Relaxed point defects in Cu5Al25TeS39 (P1)

Each is one defect in a periodic cell, named by the atoms that it adds and removes. Nearby atoms may have rearranged, and its site needn't be the most stable one. Unless it was free, the lattice is the bulk crystal's, which may come from another functional.

One interstitial Te atom (Al25Cu5S39Te2, charge -1, atomic moments summing to 0.8 μB), loosely relaxed in r2SCAN+rVV10:
71
Lattice="0.0048 -0.0144 -10.3529 -0.0099 -11.7264 -0.0164 -11.7579 -0.0099 0.0055" pbc="T T T"
Al -10.518 -3.55 -10.318
Al -1.114 -7.956 -10.225
Al -0.007 -11.718 -10.068
S -0.6 -4.089 -9.156
S -6.439 -9.911 -9.056
S -2.883 -8.752 -9.067
S -5.256 -1.811 -9.062
S -9.828 -10.985 -8.984
S -11.112 -7.327 -8.979
S -7.539 -6.485 -9.026
S -4.174 -5.161 -8.998
S -8.817 -2.907 -9.03
Al -10.397 -9.083 -7.859
Al -3.508 -6.966 -7.936
Al -8.21 -4.71 -7.922
S -1.031 -0.362 -7.936
Al -5.936 -0.028 -7.921
Al -0.893 -2.525 -7.668
S -4.141 -11.138 -6.6
S -8.616 -8.707 -6.559
S -5.225 -7.642 -6.557
S -2.899 -3.024 -6.593
S -7.632 -0.617 -6.574
S -0.374 -9.627 -6.491
S -1.738 -6.383 -6.497
S -6.48 -4.102 -6.518
S -9.911 -5.336 -6.446
S -10.825 -2.111 -6.395
Al -11.663 -0.06 -5.693
Al -5.866 -5.893 -5.265
Al -7.151 -2.309 -5.263
Al -3.633 -1.237 -5.329
Cu -8.161 -10.529 -5.229
Al -4.637 -9.391 -5.197
Al -9.28 -7.115 -5.214
Al -2.339 -4.673 -5.17
Al -1.112 -8.085 -5.101
Al -10.435 -3.712 -4.964
S -10.057 -11.196 -4.142
S -5.367 -1.835 -3.975
S -6.397 -9.892 -3.948
S -2.885 -8.796 -3.883
S -11.073 -7.495 -3.856
S -7.571 -6.427 -3.877
S -4.115 -5.32 -3.923
Te -1.636 -0.77 -3.852
S -0.584 -4.138 -3.802
S -8.727 -2.932 -3.712
Al -4.83 -3.599 -2.57
Al -9.451 -0.994 -2.602
Al -6.863 -8.191 -2.521
Al -11.728 -5.849 -2.379
Al -2.462 -10.577 -2.244
S -4.645 -11.005 -1.722
Te -0.112 -9.685 -1.475
S -3.08 -2.902 -1.482
S -8.675 -8.711 -1.377
S -5.139 -7.437 -1.363
S -9.903 -5.153 -1.387
S -6.578 -4.142 -1.365
S -7.67 -0.488 -1.376
S -1.818 -6.388 -1.346
S -11.119 -1.689 -1.17
Al -4.041 -1.152 -0.44
S -2.271 -11.628 -0.157
Al -8.115 -10.446 -0.079
Cu -4.691 -9.337 -0.146
Cu -2.475 -4.597 -0.062
Cu -7.071 -2.292 -0.069
Cu -9.328 -6.951 -0.038
Al -5.864 -5.793 -0.008

One interstitial Al atom (Al26Cu5S39Te, charge +3), loosely relaxed in r2SCAN+rVV10:
71
Lattice="0.0048 -0.0144 -10.3529 -0.0099 -11.7264 -0.0164 -11.7579 -0.0099 0.0055" pbc="T T T"
Al -0.012 -11.721 -10.345
Cu -4.644 -9.289 -10.319
Al -1.194 -8.107 -10.266
Cu -2.394 -4.752 -10.321
Al -10.574 -3.608 -10.274
Cu -7.025 -2.375 -10.32
S -6.518 -9.978 -9.057
S -7.631 -6.436 -9.081
S -9.99 -11.123 -9.03
S -2.875 -8.85 -8.952
S -11.222 -7.474 -8.983
S -4.206 -5.192 -8.96
S -0.572 -4.184 -9.014
S -8.845 -2.924 -9.021
S -5.235 -1.8 -8.988
S -1.77 -0.562 -9.024
Al -3.45 -6.984 -7.975
Al -10.637 -9.271 -7.9
Al -1.143 -2.408 -7.864
Al -7.105 -8.207 -7.823
Al -8.271 -4.635 -7.806
Al -5.937 -0.117 -7.769
S -2.973 -2.982 -6.571
S -7.72 -0.633 -6.556
S -4.146 -11.126 -6.534
S -0.544 -9.963 -6.509
S -8.833 -8.782 -6.482
S -5.286 -7.641 -6.475
S -1.79 -6.443 -6.471
S -10.019 -5.286 -6.465
S -6.49 -4.105 -6.474
S -11.118 -1.777 -6.547
Al -11.564 -11.709 -5.198
Al -1.15 -8.214 -5.175
Al -2.373 -4.673 -5.174
Al -10.603 -3.499 -5.152
Al -7.149 -2.289 -5.204
Al -3.672 -1.241 -5.248
Cu -8.128 -10.654 -5.131
Al -4.717 -9.491 -5.054
Al -9.425 -7.008 -5.125
Al -5.918 -5.794 -5.097
S -2.933 -8.735 -3.855
S -0.601 -4.146 -3.855
S -5.392 -1.77 -3.87
S -9.966 -11.062 -3.83
S -6.419 -9.991 -3.799
S -11.159 -7.656 -3.824
S -7.656 -6.468 -3.835
S -4.118 -5.263 -3.839
S -8.855 -2.925 -3.823
Te -1.7 -0.813 -3.672
Al -6.986 -8.268 -2.473
Al -9.37 -1.065 -2.525
Al -2.466 -10.446 -2.368
Al -0.014 -5.878 -2.415
Al -4.76 -3.486 -2.431
S -8.844 -8.776 -1.352
S -1.841 -6.508 -1.351
S -9.955 -5.201 -1.365
S -6.566 -4.141 -1.352
S -4.233 -11.116 -1.256
S -5.223 -7.555 -1.333
S -2.961 -2.92 -1.285
S -7.586 -0.565 -1.308
S -0.575 -9.888 -1.245
S -11.142 -1.755 -1.24
Al -8.292 -10.551 -0.157
Al -5.766 -5.797 -0.093
Cu -9.494 -7.028 -0.046
Al -3.601 -1.172 -0.026

S in place of one Al atom (Al24Cu5S40Te, charge +1), relaxed in r2SCAN+rVV10:
70
Lattice="0.0048 -0.0144 -10.3529 -0.0099 -11.7264 -0.0164 -11.7579 -0.0099 0.0055" pbc="T T T"
S -6.032 -5.914 -10.354
Al -11.75 -11.725 -10.334
Cu -4.77 -9.358 -10.263
Al -1.202 -8.122 -10.256
Cu -2.362 -4.804 -10.256
Al -10.518 -3.598 -10.296
S -7.634 -6.63 -9.08
S -1.778 -0.592 -9.054
S -9.995 -11.131 -9.038
S -6.58 -9.957 -8.984
S -2.901 -8.855 -8.989
S -11.208 -7.527 -9.006
S -0.513 -4.178 -9.035
S -8.778 -2.959 -9.046
S -5.248 -1.837 -9.006
S -4.002 -5.207 -8.816
Al -8.203 -4.742 -7.906
Al -1.134 -2.421 -7.884
Al -5.987 -0.07 -7.874
Al -10.52 -9.26 -7.827
Al -3.463 -7.061 -7.834
S -4.166 -11.133 -6.569
S -8.755 -8.751 -6.557
S -2.94 -2.994 -6.571
S -11.113 -1.79 -6.571
S -0.54 -9.97 -6.527
S -5.256 -7.66 -6.489
S -9.964 -5.319 -6.506
S -6.475 -4.159 -6.501
S -7.689 -0.627 -6.531
S -1.696 -6.493 -6.441
Al -7.131 -2.33 -5.261
Al -3.667 -1.218 -5.296
Al -11.554 -11.708 -5.227
Cu -8.127 -10.53 -5.186
Al -9.375 -7.12 -5.214
Al -5.874 -5.909 -5.178
Al -2.356 -4.725 -5.19
Al -10.576 -3.546 -5.221
Al -4.741 -9.425 -5.143
Al -1.109 -8.255 -5.135
S -9.956 -11.07 -3.865
S -2.926 -8.782 -3.858
S -7.646 -6.478 -3.862
S -4.116 -5.276 -3.861
S -0.572 -4.168 -3.89
S -8.869 -2.915 -3.879
S -5.374 -1.783 -3.927
S -6.374 -9.976 -3.781
S -11.115 -7.664 -3.819
Te -1.69 -0.838 -3.697
Al -9.355 -1.059 -2.559
Al -7.079 -8.272 -2.518
Al -4.794 -3.502 -2.479
Al -2.454 -10.478 -2.388
Al -11.754 -5.909 -2.439
S -6.737 -4.051 -1.613
S -8.869 -8.834 -1.351
S -1.822 -6.512 -1.359
S -9.953 -5.213 -1.379
S -4.224 -11.114 -1.266
S -0.58 -9.902 -1.254
S -3.01 -2.97 -1.283
S -11.12 -1.751 -1.252
S -7.589 -0.553 -1.335
S -5.361 -7.527 -1.15
Al -8.184 -10.546 -0.071
Cu -6.983 -2.416 -0.112
Cu -9.444 -7.026 -0.031
Al -3.633 -1.2 -0.044

S in place of one Al atom (Al24Cu5S40Te, charge +2, atomic moments summing to 0.8 μB), loosely relaxed in r2SCAN+rVV10:
70
Lattice="0.0048 -0.0144 -10.3529 -0.0099 -11.7264 -0.0164 -11.7579 -0.0099 0.0055" pbc="T T T"
Al -11.748 -11.72 -10.335
Cu -4.759 -9.369 -10.259
Al -1.186 -8.124 -10.261
Al -10.532 -3.603 -10.308
Cu -2.375 -4.801 -10.244
S -7.626 -6.63 -9.112
S -9.992 -11.136 -9.033
S -6.577 -9.947 -8.982
S -2.899 -8.834 -8.992
S -11.194 -7.524 -9.006
S -0.528 -4.184 -9.033
S -8.798 -2.959 -9.046
S -5.253 -1.818 -9.012
S -1.771 -0.593 -9.046
S -4.049 -5.191 -8.877
Al -8.209 -4.732 -7.897
Al -1.137 -2.419 -7.865
Al -5.986 -0.056 -7.86
Al -10.511 -9.263 -7.824
Al -3.479 -7.054 -7.833
S -4.162 -11.137 -6.565
S -8.738 -8.734 -6.568
S -2.955 -3.004 -6.567
S -11.106 -1.795 -6.566
S -0.539 -9.965 -6.539
S -5.266 -7.656 -6.493
S -1.712 -6.47 -6.46
S -9.966 -5.318 -6.509
S -6.476 -4.164 -6.501
S -7.694 -0.627 -6.534
Al -7.132 -2.327 -5.264
Al -3.675 -1.222 -5.284
Al -11.551 -11.701 -5.234
Cu -8.132 -10.522 -5.202
Al -1.116 -8.248 -5.156
Al -9.382 -7.119 -5.214
Al -5.881 -5.912 -5.17
Al -2.352 -4.717 -5.174
Al -10.571 -3.547 -5.209
Al -4.736 -9.426 -5.147
S -9.948 -11.07 -3.87
S -2.926 -8.771 -3.867
S -7.654 -6.473 -3.851
S -0.57 -4.16 -3.877
S -8.849 -2.93 -3.865
S -5.385 -1.794 -3.905
S -6.377 -9.992 -3.794
S -11.124 -7.67 -3.827
S -4.119 -5.283 -3.848
Te -1.687 -0.835 -3.704
Al -9.361 -1.065 -2.565
Al -7.107 -8.297 -2.546
Al -11.747 -5.912 -2.45
Al -4.768 -3.508 -2.474
Al -2.446 -10.47 -2.399
S -6.692 -4.085 -1.486
S -8.876 -8.85 -1.351
S -1.813 -6.505 -1.354
S -9.947 -5.221 -1.378
S -4.223 -11.104 -1.275
S -0.573 -9.897 -1.26
S -2.997 -2.95 -1.279
S -11.124 -1.751 -1.253
S -7.583 -0.55 -1.343
S -5.362 -7.566 -1.165
Al -8.186 -10.551 -0.054
Cu -6.989 -2.384 -0.117
Cu -9.44 -7.032 -0.038
S -6.019 -5.967 -0.012
Al -3.623 -1.176 -0.037

Te in place of one Cu atom (Al25Cu4S39Te2, charge +3), loosely relaxed in r2SCAN+rVV10:
70
Lattice="0.0048 -0.0144 -10.3529 -0.0099 -11.7264 -0.0164 -11.7579 -0.0099 0.0055" pbc="T T T"
Al -0.027 -0.035 -10.351
Al -0.978 -8.046 -10.324
Al -5.927 -5.74 -10.319
Al -10.536 -3.626 -10.281
Al -3.593 -1.29 -10.29
Te -4.896 -9.122 -10.068
S -10.062 -11.174 -9.055
S -4.102 -5.325 -9.074
S -11.067 -7.496 -9.004
S -7.536 -6.543 -9.015
S -0.555 -4.19 -9.03
S -8.843 -2.941 -8.999
S -5.286 -1.868 -9.009
S -1.796 -0.593 -9.022
S -6.886 -10.121 -8.889
S -2.544 -8.803 -8.852
Al -8.217 -4.745 -7.901
Al -10.508 -9.279 -7.826
Al -3.422 -6.988 -7.813
Al -1.127 -2.437 -7.847
Al -6.043 -0.211 -7.765
S -4.202 -11.158 -6.607
S -2.971 -3.012 -6.583
S -0.538 -9.963 -6.519
S -8.761 -8.817 -6.526
S -5.215 -7.663 -6.533
S -1.674 -6.411 -6.469
S -9.987 -5.312 -6.512
S -6.465 -4.143 -6.505
S -11.125 -1.791 -6.533
S -7.765 -0.697 -6.484
Al -9.381 -7.118 -5.264
Al -3.703 -1.248 -5.307
Al -11.554 -11.697 -5.212
Cu -8.176 -10.587 -5.155
Al -4.737 -9.434 -5.174
Al -1.093 -8.21 -5.173
Al -5.882 -5.901 -5.216
Al -2.34 -4.684 -5.161
Al -10.561 -3.559 -5.201
Al -7.154 -2.385 -5.212
S -2.932 -8.73 -3.904
S -7.645 -6.496 -3.906
S -4.115 -5.284 -3.876
S -0.571 -4.123 -3.864
S -5.389 -1.797 -3.895
S -9.976 -11.099 -3.816
S -6.358 -10.066 -3.834
S -11.109 -7.651 -3.847
S -8.855 -2.997 -3.823
Te -1.739 -0.821 -3.699
Al -7.117 -8.345 -2.658
Al -9.39 -1.131 -2.567
Al -2.392 -10.389 -2.462
Al -11.707 -5.883 -2.472
Al -4.756 -3.521 -2.491
S -5.31 -7.433 -1.504
S -8.842 -8.813 -1.361
S -1.78 -6.512 -1.391
S -9.923 -5.211 -1.375
S -6.562 -4.162 -1.41
S -7.6 -0.62 -1.365
S -0.553 -9.904 -1.272
S -2.971 -2.908 -1.314
S -11.163 -1.794 -1.258
S -4.2 -11.076 -1.219
Al -8.378 -10.649 -0.195
Cu -9.31 -6.977 -0.039
Cu -2.33 -4.722 -0.031
Cu -7.088 -2.417 -0.016

Te in place of one Cu atom (Al25Cu4S39Te2, charge +1), loosely relaxed in r2SCAN+rVV10:
70
Lattice="0.0048 -0.0144 -10.3529 -0.0099 -11.7264 -0.0164 -11.7579 -0.0099 0.0055" pbc="T T T"
Al -11.692 -11.718 -10.338
Cu -4.711 -9.326 -10.308
Al -5.899 -6.033 -10.259
Cu -2.434 -4.838 -10.339
Al -1.201 -8.131 -10.237
Al -10.618 -3.693 -10.231
S -6.519 -10.021 -9.059
S -9.952 -11.123 -9.028
S -2.907 -8.854 -8.971
S -11.207 -7.524 -9.012
S -7.642 -6.576 -8.985
S -4.224 -5.263 -8.981
S -0.658 -4.238 -9.022
S -1.683 -0.582 -9.039
S -9.044 -3.005 -8.876
S -4.857 -1.779 -8.717
Al -3.551 -7.052 -7.884
Al -8.314 -4.79 -7.882
Al -1.124 -2.445 -7.865
Al -5.946 -11.731 -7.786
Al -10.527 -9.243 -7.826
S -0.583 -9.959 -6.578
S -7.681 -0.654 -6.557
S -4.129 -11.105 -6.503
S -8.776 -8.788 -6.537
S -5.283 -7.66 -6.491
S -1.769 -6.473 -6.495
S -6.539 -4.161 -6.5
S -2.927 -3.002 -6.528
S -11.133 -1.811 -6.532
S -10.033 -5.369 -6.437
Al -11.627 -11.696 -5.276
Al -7.149 -2.351 -5.264
Al -3.68 -1.231 -5.258
Cu -8.163 -10.574 -5.213
Al -1.136 -8.237 -5.188
Al -9.385 -7.158 -5.188
Al -5.91 -5.905 -5.192
Al -2.354 -4.738 -5.173
Al -10.6 -3.584 -5.186
Al -4.73 -9.381 -5.11
S -10.027 -11.064 -3.924
S -2.909 -8.755 -3.859
S -7.653 -6.484 -3.86
S -4.128 -5.28 -3.88
S -0.596 -4.183 -3.854
S -5.398 -1.829 -3.903
S -6.401 -9.979 -3.847
S -11.158 -7.689 -3.833
S -8.872 -2.934 -3.849
Te -1.7 -0.827 -3.686
Al -9.519 -1.078 -2.643
Al -6.996 -8.278 -2.508
Al -4.709 -3.519 -2.464
Al -2.43 -10.447 -2.389
Al -0.008 -5.936 -2.432
S -7.713 -0.239 -1.637
S -6.539 -4.379 -1.452
S -8.861 -8.746 -1.379
S -5.233 -7.577 -1.351
S -1.837 -6.558 -1.366
S -9.977 -5.207 -1.379
S -4.174 -11.138 -1.257
S -2.906 -2.991 -1.299
S -0.554 -9.9 -1.244
S -11.139 -1.782 -1.22
Te -6.471 -2.091 -0.354
Al -8.242 -10.414 -0.06
Al -3.475 -1.189 -0.074
Cu -9.427 -6.985 -0.019

Te in place of one Cu atom (Al25Cu4S39Te2, charge +2, atomic moments summing to 0.7 μB), loosely relaxed in r2SCAN+rVV10:
70
Lattice="0.0048 -0.0144 -10.3529 -0.0099 -11.7264 -0.0164 -11.7579 -0.0099 0.0055" pbc="T T T"
Al -0.994 -8.088 -10.331
Al -5.925 -5.708 -10.349
Al -10.53 -3.628 -10.286
Cu -7.057 -2.39 -10.337
Al -0.024 -0.035 -10.345
Te -4.961 -8.895 -9.917
S -10.058 -11.165 -9.056
S -4.113 -5.287 -9.057
S -11.088 -7.505 -9.014
S -7.542 -6.517 -9.039
S -0.542 -4.206 -9.032
S -8.84 -2.938 -9.003
S -5.238 -1.871 -9.01
S -1.792 -0.611 -9.038
S -6.914 -10.118 -8.834
S -2.576 -8.807 -8.849
Al -8.219 -4.741 -7.901
Al -1.13 -2.443 -7.868
Al -10.502 -9.271 -7.828
Al -3.464 -6.991 -7.825
Al -6.025 -0.21 -7.798
S -4.196 -11.156 -6.604
S -2.965 -3.021 -6.594
S -11.115 -1.801 -6.56
S -0.532 -9.967 -6.53
S -8.771 -8.801 -6.511
S -5.225 -7.661 -6.491
S -1.701 -6.436 -6.461
S -9.984 -5.317 -6.505
S -6.468 -4.152 -6.5
S -7.742 -0.703 -6.491
Al -3.682 -1.247 -5.316
Al -11.547 -11.709 -5.234
Cu -8.17 -10.593 -5.17
Al -4.734 -9.446 -5.153
Al -1.112 -8.235 -5.163
Al -9.391 -7.12 -5.241
Al -5.887 -5.899 -5.193
Al -2.342 -4.692 -5.172
Al -10.564 -3.556 -5.208
Al -7.14 -2.383 -5.214
S -2.925 -8.785 -3.886
S -7.652 -6.493 -3.889
S -4.112 -5.273 -3.876
S -0.569 -4.143 -3.872
S -5.372 -1.796 -3.91
S -9.973 -11.102 -3.835
S -6.374 -10.052 -3.832
S -11.124 -7.663 -3.838
S -8.858 -2.985 -3.834
Te -1.704 -0.838 -3.735
Al -7.078 -8.328 -2.624
Al -9.388 -1.12 -2.565
Al -11.715 -5.896 -2.466
Al -4.741 -3.506 -2.487
Al -2.444 -10.482 -2.426
S -5.294 -7.368 -1.508
S -8.819 -8.811 -1.353
S -1.782 -6.535 -1.386
S -9.926 -5.213 -1.384
S -6.563 -4.101 -1.409
S -7.604 -0.609 -1.363
S -4.213 -11.194 -1.307
S -0.567 -9.931 -1.285
S -2.943 -2.947 -1.323
S -11.157 -1.795 -1.258
Al -8.34 -10.636 -0.172
Cu -9.323 -6.983 -0.044
Cu -2.33 -4.747 -0.021
Al -3.602 -1.239 -0.028

Cu in place of one S atom (Al25Cu6S38Te, charge +1), loosely relaxed in r2SCAN+rVV10:
70
Lattice="0.0048 -0.0144 -10.3529 -0.0099 -11.7264 -0.0164 -11.7579 -0.0099 0.0055" pbc="T T T"
Al -11.75 -11.716 -10.357
Cu -4.667 -9.308 -10.323
Al -1.13 -8.069 -10.269
Al -6.039 -5.992 -10.324
Cu -2.471 -4.75 -10.346
Al -10.553 -3.618 -10.27
Cu -7.077 -2.395 -10.316
Cu -8.926 -6.816 -10.067
S -9.977 -11.102 -9.068
S -11.071 -7.479 -9.074
S -0.619 -4.169 -9.066
S -1.777 -0.573 -9.067
S -6.552 -9.818 -9.037
S -2.836 -8.81 -8.993
S -4.302 -5.262 -9.024
S -8.812 -3.128 -8.971
S -5.27 -1.733 -9.01
Cu -7.353 -7.533 -8.298
Al -8.28 -5.122 -8.084
Al -5.997 -11.699 -7.882
Al -10.51 -9.229 -7.878
Al -3.545 -7.009 -7.943
Al -1.166 -2.409 -7.885
S -4.175 -11.117 -6.554
S -0.5 -9.925 -6.555
S -8.72 -8.694 -6.601
S -5.33 -7.627 -6.558
S -6.587 -4.229 -6.599
S -2.98 -2.99 -6.576
S -11.132 -1.786 -6.577
S -7.707 -0.612 -6.59
S -1.793 -6.433 -6.511
S -10.038 -5.351 -6.502
Al -7.172 -2.379 -5.367
Al -3.728 -1.235 -5.274
Al -11.555 -11.686 -5.244
Cu -8.144 -10.541 -5.236
Al -4.776 -9.407 -5.156
Al -1.145 -8.196 -5.205
Al -9.393 -7.074 -5.198
Al -5.917 -5.852 -5.207
Al -2.372 -4.691 -5.176
Al -10.573 -3.552 -5.232
S -9.948 -11.059 -3.874
S -2.94 -8.744 -3.915
S -7.647 -6.469 -3.873
S -4.14 -5.285 -3.88
S -0.562 -4.166 -3.879
S -8.857 -2.923 -3.892
S -5.45 -1.88 -3.947
S -6.419 -9.982 -3.832
S -11.144 -7.675 -3.85
Te -1.71 -0.798 -3.727
Al -9.345 -1.061 -2.566
Al -6.97 -8.249 -2.509
Al -2.465 -10.427 -2.405
Al -11.707 -5.914 -2.425
Al -4.834 -3.575 -2.427
S -1.797 -6.491 -1.373
S -4.227 -11.105 -1.3
S -0.572 -9.88 -1.269
S -5.224 -7.541 -1.345
S -9.911 -5.244 -1.307
S -6.621 -4.205 -1.298
S -3.026 -2.925 -1.328
S -7.607 -0.544 -1.3
S -8.778 -8.627 -1.243
S -11.112 -1.757 -1.248
Al -8.193 -10.474 -0.116
Al -3.639 -1.166 -0.064

Cu in place of one S atom (Al25Cu6S38Te, charge -1), relaxed in r2SCAN+rVV10:
70
Lattice="0.0048 -0.0144 -10.3529 -0.0099 -11.7264 -0.0164 -11.7579 -0.0099 0.0055" pbc="T T T"
Al -8.074 -10.583 -10.35
Al -11.739 -11.746 -10.307
Cu -4.796 -9.374 -10.265
Cu -2.373 -4.734 -10.334
Al -10.533 -3.613 -10.311
Al -1.234 -8.19 -10.196
S -0.523 -4.208 -9.056
S -5.245 -1.942 -9.119
S -9.98 -11.142 -9.019
S -11.207 -7.565 -9.023
S -7.596 -6.488 -9.04
S -4.16 -5.297 -9.025
S -8.839 -2.914 -9.041
S -1.764 -0.641 -9.012
S -6.459 -10.096 -8.872
S -2.969 -8.925 -8.879
Al -8.217 -4.71 -7.912
Al -10.52 -9.267 -7.817
Al -3.646 -7.068 -7.824
Al -1.125 -2.491 -7.846
Al -5.712 -0.23 -7.751
Cu -3.666 -10.617 -6.934
S -2.921 -3.081 -6.616
S -0.56 -9.975 -6.522
S -8.785 -8.78 -6.526
S -1.797 -6.524 -6.478
S -9.968 -5.304 -6.466
S -6.534 -4.079 -6.455
S -11.101 -1.824 -6.531
S -7.608 -0.601 -6.539
S -5.375 -7.517 -6.43
Al -3.933 -1.042 -5.765
Al -11.59 -11.728 -5.216
Cu -8.112 -10.543 -5.164
Al -4.591 -9.342 -5.208
Al -9.366 -7.125 -5.2
Al -2.364 -4.731 -5.207
Al -10.569 -3.564 -5.152
Al -7.141 -2.269 -5.205
Al -1.196 -8.263 -5.121
Al -5.943 -5.813 -5.124
S -5.337 -1.747 -3.972
Te -1.921 -0.753 -3.951
S -9.978 -11.08 -3.872
S -6.305 -9.964 -3.873
S -4.117 -5.242 -3.862
S -0.593 -4.191 -3.865
S -11.146 -7.662 -3.847
S -7.677 -6.495 -3.813
S -8.862 -2.905 -3.814
S -2.9 -8.605 -3.689
Al -6.948 -8.328 -2.497
Al -4.714 -3.451 -2.517
Al -9.384 -1.039 -2.529
Al -2.49 -10.462 -2.432
Al -11.758 -5.949 -2.41
S -9.951 -5.228 -1.38
S -6.491 -4.181 -1.43
S -2.894 -2.935 -1.355
S -8.76 -8.867 -1.293
S -5.23 -7.589 -1.301
S -1.799 -6.538 -1.278
S -11.179 -1.753 -1.275
S -7.603 -0.574 -1.327
S -4.192 -11.151 -1.238
S -0.616 -9.948 -1.224
Cu -7.057 -2.421 -0.082
Al -3.602 -1.245 -0.068
Cu -9.39 -7.033 -0.03
Al -5.882 -5.862 -0.028

Cu in place of one S atom (Al25Cu6S38Te, charge -3), loosely relaxed in r2SCAN+rVV10:
70
Lattice="0.0048 -0.0144 -10.3529 -0.0099 -11.7264 -0.0164 -11.7579 -0.0099 0.0055" pbc="T T T"
Cu -4.699 -9.326 -10.318
Al -1.085 -8.118 -10.253
Cu -2.552 -4.868 -10.332
Al -10.57 -3.696 -10.27
Al -11.738 -0.059 -10.338
Al -6.292 -6.138 -10.195
Cu -8.723 -6.938 -10.045
S -1.839 -0.634 -9.156
S -9.984 -11.089 -9.112
S -6.536 -9.982 -9.05
S -11.03 -7.536 -9.068
S -0.674 -4.218 -9.109
S -5.259 -1.823 -9.05
S -2.806 -8.87 -9.01
S -4.373 -5.38 -9.008
S -8.816 -3.136 -9.025
Al -3.531 -7.082 -7.941
Al -1.143 -2.423 -7.928
Al -5.989 -0.077 -7.891
Al -10.571 -9.296 -7.816
Cu -7.518 -6.951 -7.807
Al -8.266 -4.771 -7.578
S -11.082 -1.706 -6.895
S -4.168 -11.202 -6.56
S -8.77 -8.686 -6.624
S -5.274 -7.77 -6.613
S -2.924 -3.014 -6.565
S -1.79 -6.489 -6.516
S -6.41 -3.807 -6.55
S -7.689 -0.552 -6.507
S -0.435 -10.065 -6.443
S -10.13 -4.921 -6.22
Al -6.338 -5.901 -5.672
Al -9.282 -6.847 -5.401
Al -3.668 -1.279 -5.257
Cu -8.133 -10.438 -5.225
Al -4.709 -9.444 -5.179
Al -1.055 -8.271 -5.249
Al -7.071 -2.202 -5.16
Al -2.436 -4.777 -5.145
Al -11.284 -0.447 -4.999
Al -10.631 -3.003 -4.828
S -4.345 -5.316 -4.095
S -11.079 -7.595 -3.965
S -2.889 -8.755 -3.934
S -7.645 -6.459 -3.884
S -9.884 -10.944 -3.817
S -6.362 -9.967 -3.845
S -0.739 -4.197 -3.786
S -5.313 -1.784 -3.802
S -8.551 -3.01 -3.702
Te -1.724 -0.804 -3.695
Al -9.431 -1.135 -2.717
Al -6.94 -8.23 -2.535
Al -11.749 -5.94 -2.493
Al -4.861 -3.724 -2.497
Al -2.462 -10.44 -2.429
S -1.796 -6.588 -1.37
S -4.219 -11.12 -1.309
S -0.566 -9.929 -1.27
S -8.749 -8.698 -1.303
S -5.236 -7.54 -1.314
S -9.97 -5.322 -1.314
S -6.589 -4.28 -1.252
S -3.075 -3.05 -1.338
S -7.703 -0.604 -1.331
S -11.125 -1.817 -1.231
Al -8.167 -10.524 -0.148
Al -3.671 -1.244 -0.144
Cu -7.085 -2.407 -0.023

Cu in place of one S atom (Al25Cu6S38Te, charge +2, atomic moments summing to 0.8 μB), relaxed in r2SCAN+rVV10:
70
Lattice="0.0048 -0.0144 -10.3529 -0.0099 -11.7264 -0.0164 -11.7579 -0.0099 0.0055" pbc="T T T"
Al -11.743 -11.712 -10.36
Cu -2.474 -4.746 -10.354
Cu -4.661 -9.304 -10.327
Al -1.112 -8.078 -10.271
Al -6.073 -6.029 -10.27
Al -10.561 -3.621 -10.312
Cu -7.087 -2.391 -10.323
Cu -8.924 -6.825 -10.065
S -9.972 -11.102 -9.065
S -11.067 -7.475 -9.065
S -0.621 -4.146 -9.091
S -1.773 -0.56 -9.066
S -6.554 -9.814 -9.035
S -2.837 -8.794 -8.998
S -4.306 -5.264 -9.029
S -8.798 -3.162 -9.007
S -5.266 -1.721 -9.011
Cu -7.352 -7.547 -8.285
Al -8.274 -5.144 -8.052
Al -5.996 -11.69 -7.862
Al -10.511 -9.23 -7.871
Al -3.543 -7.003 -7.923
Al -1.172 -2.397 -7.877
S -4.168 -11.119 -6.552
S -0.506 -9.933 -6.56
S -8.716 -8.691 -6.6
S -5.33 -7.629 -6.557
S -6.582 -4.229 -6.601
S -2.987 -2.991 -6.574
S -11.125 -1.79 -6.585
S -7.711 -0.616 -6.592
S -1.79 -6.426 -6.51
S -10.046 -5.348 -6.505
Al -7.174 -2.38 -5.364
Al -3.722 -1.235 -5.266
Al -11.553 -11.69 -5.25
Cu -8.143 -10.544 -5.24
Al -4.771 -9.409 -5.154
Al -1.138 -8.197 -5.212
Al -9.396 -7.073 -5.197
Al -5.918 -5.856 -5.207
Al -2.373 -4.69 -5.17
Al -10.579 -3.552 -5.227
S -9.948 -11.053 -3.878
S -2.936 -8.734 -3.92
S -7.649 -6.46 -3.87
S -4.147 -5.287 -3.869
S -0.566 -4.164 -3.872
S -8.855 -2.931 -3.892
S -5.451 -1.882 -3.94
S -6.421 -9.984 -3.835
S -11.14 -7.682 -3.849
Te -1.701 -0.805 -3.724
Al -9.352 -1.063 -2.585
Al -6.987 -8.252 -2.523
Al -2.451 -10.422 -2.426
Al -11.704 -5.921 -2.436
Al -4.832 -3.573 -2.434
S -1.793 -6.496 -1.367
S -4.229 -11.091 -1.323
S -0.566 -9.879 -1.275
S -5.239 -7.536 -1.338
S -9.905 -5.261 -1.314
S -6.618 -4.219 -1.261
S -3.033 -2.912 -1.304
S -11.114 -1.752 -1.26
S -7.608 -0.539 -1.311
S -8.784 -8.628 -1.243
Al -8.201 -10.468 -0.113
Al -3.63 -1.132 -0.054
